Relaxed structures: InP/Hg0.1875Zn0.8125Se0.6875Te0.3125 on InP(110)

Each layer is strained to the substrate's lattice, and an alloy is one quasirandom cell.

Bulk Hg0.1875Zn0.8125Se0.6875Te0.3125, strained in its (110) plane (3 Hg, 11 Se, 5 Te and 13 Zn atoms), relaxed in r2SCAN+rVV10:
32
Lattice="8.3226 0 0 0 11.77 0 0 0 8.2922" pbc="T T T"
Zn 4.263 0.109 1.036
Hg 0.004 5.792 0.998
Te 2.185 10.29 0.976
Hg 8.213 0.035 1.102
Se 2.212 4.307 1.066
Se 6.131 4.284 1.059
Zn 4.187 5.751 1.113
Se 6.108 10.187 1.069
Se 4.181 1.535 3.105
Zn 2.118 2.961 3.139
Zn 6.212 2.969 3.145
Se 4.315 7.147 3.104
Zn 6.208 8.728 3.069
Se 8.315 1.687 3.188
Se 8.186 7.257 3.215
Hg 2.131 8.632 3.179
Zn 8.29 0.167 5.081
Zn 4.188 5.764 5.101
Te 6.235 10.338 5.149
Zn 4.194 0.199 5.191
Se 2.094 4.438 5.155
Se 6.23 4.405 5.167
Zn 8.291 5.816 5.2
Te 2.082 10.447 5.258
Se 8.286 7.371 7.142
Te 8.309 1.692 7.181
Zn 2.224 3.049 7.229
Zn 6.109 3.067 7.226
Zn 1.999 8.727 7.213
Se 4.192 1.547 7.266
Te 4.164 7.254 7.252
Zn 6.275 8.827 7.302

A superlattice of the two layers (6 Hg, 32 In, 32 P, 22 Se, 10 Te and 26 Zn atoms), relaxed in r2SCAN:
128
Lattice="8.3226 0 0 0 11.77 0 0 0 33.2298" pbc="T T T"
P 2.086 4.38 0.963
P 6.225 4.392 0.991
P 2.07 10.24 1.019
P 6.242 10.241 0.962
In 4.156 11.701 1.022
In 8.32 5.816 1.077
In 4.151 5.814 1.179
In 8.317 11.676 1.155
P 4.157 1.45 3.073
In 2.075 2.929 3.058
In 6.237 2.93 3.07
P 8.319 7.358 3.099
In 2.079 8.831 3.125
In 6.235 8.833 3.087
P 8.316 1.463 3.15
P 4.157 7.367 3.171
P 2.079 4.391 5.165
P 6.238 4.392 5.169
In 4.16 5.864 5.221
In 8.319 5.867 5.173
P 2.077 10.298 5.202
P 6.239 10.289 5.187
In 4.16 11.765 5.178
In 8.317 11.763 5.224
P 4.162 1.462 7.268
P 8.32 1.473 7.287
In 2.082 2.936 7.262
In 6.239 2.937 7.259
P 4.161 7.339 7.294
P 8.321 7.34 7.255
In 2.082 8.81 7.262
In 6.239 8.814 7.268
P 6.243 4.4 9.347
In 0.001 5.872 9.338
P 2.082 10.296 9.328
P 2.082 4.398 9.357
In 4.163 5.87 9.375
P 6.244 10.286 9.355
In -0.001 11.761 9.352
In 4.165 11.764 9.358
P 0.005 1.45 11.433
In 2.082 2.929 11.445
In 6.248 2.921 11.421
P 0.008 7.345 11.416
P 4.161 7.358 11.443
In 2.082 8.826 11.394
In 6.248 8.819 11.441
P 4.164 1.457 11.453
P 2.099 4.403 13.537
P 6.235 4.425 13.48
In 0.007 5.866 13.495
In 4.166 5.892 13.523
P 2.099 10.293 13.471
P 6.237 10.291 13.536
In 0.006 11.751 13.52
In 4.168 0.006 13.558
P 8.314 1.556 15.51
In 6.197 2.92 15.514
P 8.317 7.392 15.523
In 2.148 8.718 15.455
In 2.149 2.878 15.585
In 6.184 8.768 15.573
P 4.2 1.389 15.704
P 4.177 7.218 15.688
Hg 8.207 0.184 17.543
Hg 0.003 5.953 17.504
Zn 4.19 5.836 17.596
Zn 4.289 0.149 17.701
Te 2.176 10.35 17.707
Se 6.154 4.33 17.755
Se 2.191 4.364 17.789
Se 6.139 10.228 17.806
Se 4.306 7.124 19.703
Se 4.181 1.557 19.787
Se 8.314 1.674 19.797
Zn 2.109 2.967 19.833
Zn 6.22 2.974 19.832
Zn 6.211 8.687 19.761
Se 8.174 7.209 19.883
Hg 2.107 8.58 19.864
Zn 8.288 0.165 21.702
Zn 4.188 5.768 21.729
Zn 4.194 0.206 21.845
Se 2.094 4.443 21.836
Se 6.226 4.407 21.849
Te 6.231 10.339 21.805
Zn 8.289 5.81 21.887
Te 2.082 10.447 21.906
Te 8.307 1.686 23.817
Se 8.285 7.385 23.813
Se 4.19 1.543 23.929
Zn 2.222 3.04 23.898
Zn 6.107 3.065 23.908
Te 4.166 7.265 23.884
Zn 2 8.74 23.873
Zn 6.275 8.844 23.967
Hg 8.231 0.034 26.036
Zn 4.256 0.108 25.984
Se 2.212 4.317 26.01
Se 6.13 4.296 26.022
Hg 0.008 5.804 25.96
Zn 4.185 5.766 26.037
Se 6.11 10.201 26.016
Te 2.192 10.275 25.958
Se 4.177 1.55 28.033
Se 4.31 7.149 28.039
Zn 6.202 8.731 28.004
Se 8.313 1.697 28.132
Zn 2.113 2.971 28.075
Zn 6.211 2.98 28.113
Se 8.187 7.277 28.177
Hg 2.138 8.656 28.208
Zn 8.289 0.167 30.009
Zn 4.186 5.76 30.035
Zn 4.191 0.213 30.096
Se 2.083 4.447 30.084
Se 6.235 4.401 30.145
Zn 8.291 5.822 30.141
Te 6.234 10.348 30.07
Te 2.076 10.464 30.285
Se 4.163 1.623 32.136
Te 4.149 7.406 32.095
Se 8.309 7.369 32.126
Te 8.311 1.639 32.164
Zn 2.172 3.137 32.215
Zn 6.139 3.126 32.273
Zn 6.334 8.903 32.284
Zn 1.958 8.873 32.375
